Relaxed surfaces of CuTe2Al4Sb3 (I-4m2)

Miller indices refer to the conventional cell with roughly a = 4.3 Å, c = 30.4 Å. A slab's termination, or an adsorbate's site, needn't be the most stable one. Unless it was free, the lattice is the bulk crystal's, which may come from another functional.

A (001) slab (4 Al, 1 Cu, 3 Sb and 2 Te atoms), relaxed in r2SCAN with the first 4 atoms held:
10
Lattice="4.3285 0 0 0 4.3285 0 0 0 28.1494" pbc="T T F"
Sb 2.164 0 11.669
Al 0 0 13.226
Sb 0 2.164 14.783
Al 2.164 2.164 16.34
Cu 0 0 7.526
Te 0 2.164 8.506
Al 2.164 2.164 10.153
Sb 2.164 0 17.86
Al 0 0 19.471
Te 0 2.164 20.965
